Relaxed structures: Cu(111) on Mo2N(101) (anti-anatase structure)

The metal film is strained to fit the substrate, and the learned potential PET-MAD placed it. DFT then relaxed the substrate's upper half and the film's two nearest planes, with the rest of the film rigid.

The substrate's slab alone (48 Mo and 24 N atoms), relaxed in r2SCAN+rVV10:
72
Lattice="1.8175 3.8392 0 -16.2194 7.6785 0 0 0 29.3422" pbc="T T F"
N 0.513 2.096 5.5
N -7.597 5.936 5.5
N -2.633 5.936 5.5
N -10.743 9.775 5.5
Mo -3.543 4.019 5.693
Mo 1.42 4.019 5.693
Mo -11.653 7.858 5.693
Mo -6.689 7.858 5.693
N -5.227 4.812 6.407
N -0.263 4.812 6.407
N -13.336 8.652 6.407
N -8.373 8.652 6.407
Mo -1.127 2.87 6.519
Mo -9.237 6.709 6.519
Mo -4.273 6.709 6.519
Mo -12.383 10.548 6.519
Mo -6.815 5.567 7.386
Mo -1.851 5.567 7.386
Mo -14.924 9.407 7.386
Mo -9.961 9.407 7.386
Mo -4.16 4.306 8.244
Mo 0.803 4.306 8.244
Mo -12.27 8.146 8.244
Mo -7.306 8.146 8.244
Mo -1.637 3.115 9.161
N -5.805 5.085 9.241
N -0.841 5.085 9.241
Mo -9.746 6.954 9.161
Mo -4.783 6.954 9.161
N -13.915 8.925 9.241
N -8.951 8.925 9.241
Mo -12.893 10.793 9.161
N -0.175 0.083 10.17
Mo -4.318 2.044 10.222
Mo 0.646 2.044 10.222
N -8.285 3.922 10.17
N -3.321 3.922 10.17
Mo -12.427 5.883 10.222
Mo -7.464 5.883 10.222
N -11.431 7.761 10.17
Mo -1.846 0.898 11.162
Mo -9.956 4.739 11.164
Mo -4.988 4.74 11.167
Mo -13.098 8.579 11.166
Mo -7.235 3.426 11.989
Mo -2.275 3.427 11.989
Mo -15.347 7.267 11.987
Mo -10.385 7.267 11.991
Mo 0.04 2.326 12.926
N -3.98 4.178 12.929
N 0.976 4.18 12.918
Mo -8.063 6.162 12.925
Mo -3.09 6.16 12.933
N -12.094 8.013 12.928
N -7.13 8.02 12.919
Mo -11.203 9.995 12.938
Mo -5.515 4.917 14.034
Mo -0.549 4.926 14.034
Mo -13.633 8.749 14.028
Mo -8.658 8.759 14.037
Mo -7.879 3.787 14.625
Mo -2.906 3.791 14.635
Mo -16.001 7.628 14.623
Mo -11.031 7.624 14.638
Mo -0.326 2.383 15.432
Mo -8.447 6.237 15.422
Mo -3.503 6.229 15.427
Mo -11.643 10.066 15.422
N -2.237 2.307 15.698
N -10.352 6.146 15.698
N -5.416 6.141 15.696
N -13.566 9.971 15.694

The substrate's slab alone (48 Mo and 24 N atoms), relaxed in r2SCAN+rVV10:
72
Lattice="1.8175 3.8392 0 -16.2194 7.6785 0 0 0 29.3422" pbc="T T F"
N 0.513 2.096 5.5
N -7.597 5.936 5.5
N -2.633 5.936 5.5
N -10.743 9.775 5.5
Mo -3.543 4.019 5.693
Mo 1.42 4.019 5.693
Mo -11.653 7.858 5.693
Mo -6.689 7.858 5.693
N -5.227 4.812 6.407
N -0.263 4.812 6.407
N -13.336 8.652 6.407
N -8.373 8.652 6.407
Mo -1.127 2.87 6.519
Mo -9.237 6.709 6.519
Mo -4.273 6.709 6.519
Mo -12.383 10.548 6.519
Mo -6.815 5.567 7.386
Mo -1.851 5.567 7.386
Mo -14.924 9.407 7.386
Mo -9.961 9.407 7.386
Mo -4.16 4.306 8.244
Mo 0.803 4.306 8.244
Mo -12.27 8.146 8.244
Mo -7.306 8.146 8.244
Mo -1.637 3.115 9.161
N -5.805 5.085 9.241
N -0.841 5.085 9.241
Mo -9.746 6.954 9.161
Mo -4.783 6.954 9.161
N -13.915 8.925 9.241
N -8.951 8.925 9.241
Mo -12.893 10.793 9.161
N -0.175 0.083 10.17
Mo -4.318 2.044 10.222
Mo 0.646 2.044 10.222
N -8.285 3.922 10.17
N -3.321 3.922 10.17
Mo -12.427 5.883 10.222
Mo -7.464 5.883 10.222
N -11.431 7.761 10.17
Mo -1.843 0.905 11.166
Mo -9.953 4.744 11.166
Mo -4.99 4.744 11.166
Mo -13.099 8.583 11.166
Mo -7.234 3.43 11.987
Mo -2.27 3.43 11.987
Mo -15.343 7.269 11.987
Mo -10.38 7.269 11.987
Mo -4.91 2.325 12.933
Mo 0.053 2.325 12.933
N -3.978 4.183 12.925
N 0.986 4.183 12.925
Mo -13.02 6.164 12.933
Mo -8.056 6.164 12.933
N -12.088 8.023 12.925
N -7.124 8.023 12.925
Mo -5.512 4.925 14.033
Mo -0.548 4.925 14.033
Mo -13.621 8.764 14.033
Mo -8.658 8.764 14.033
Mo -7.878 3.793 14.633
Mo -2.915 3.793 14.633
Mo -15.988 7.632 14.633
Mo -11.024 7.632 14.633
Mo -0.346 2.392 15.432
Mo -8.456 6.231 15.432
Mo -3.492 6.231 15.431
Mo -11.602 10.07 15.432
N -2.257 2.307 15.698
N -10.367 6.146 15.698
N -5.404 6.146 15.698
N -13.513 9.985 15.698

The strained film alone (56 Cu atoms), relaxed in r2SCAN+rVV10:
56
Lattice="1.8175 3.8392 0 -16.2194 7.6785 0 0 0 29.3422" pbc="T T F"
Cu -0.084 2.138 17.824
Cu -2.401 3.235 17.824
Cu -4.718 4.332 17.824
Cu -0.334 4.606 17.824
Cu -7.035 5.429 17.824
Cu -2.651 5.703 17.824
Cu -9.352 6.526 17.824
Cu -4.968 6.8 17.824
Cu -11.669 7.623 17.824
Cu -7.285 7.897 17.824
Cu -13.986 8.72 17.824
Cu -9.602 8.994 17.824
Cu -11.919 10.091 17.824
Cu -14.236 11.188 17.824
Cu -1.523 2.097 19.867
Cu -3.84 3.194 19.867
Cu 0.544 3.468 19.867
Cu -6.158 4.291 19.867
Cu -1.773 4.565 19.867
Cu -8.475 5.388 19.867
Cu -4.09 5.662 19.867
Cu -10.792 6.485 19.867
Cu -6.407 6.759 19.867
Cu -13.109 7.582 19.867
Cu -8.724 7.856 19.867
Cu -15.426 8.679 19.867
Cu -11.041 8.953 19.867
Cu -13.358 10.05 19.867
Cu -0.651 0.952 21.923
Cu -2.968 2.049 21.923
Cu -5.285 3.146 21.923
Cu -0.901 3.42 21.923
Cu -7.602 4.243 21.923
Cu -3.218 4.517 21.923
Cu -9.919 5.34 21.923
Cu -5.535 5.614 21.923
Cu -12.237 6.437 21.923
Cu -7.852 6.711 21.923
Cu -14.554 7.534 21.923
Cu -10.169 7.808 21.923
Cu -12.486 8.905 21.923
Cu -14.803 10.002 21.923
Cu -0.045 2.232 23.979
Cu -2.362 3.329 23.979
Cu -4.68 4.426 23.979
Cu -0.295 4.7 23.979
Cu -6.997 5.523 23.979
Cu -2.612 5.797 23.979
Cu -9.314 6.619 23.979
Cu -4.929 6.894 23.979
Cu -11.631 7.716 23.979
Cu -7.246 7.991 23.979
Cu -13.948 8.813 23.979
Cu -9.563 9.088 23.979
Cu -11.88 10.184 23.979
Cu -14.197 11.281 23.979
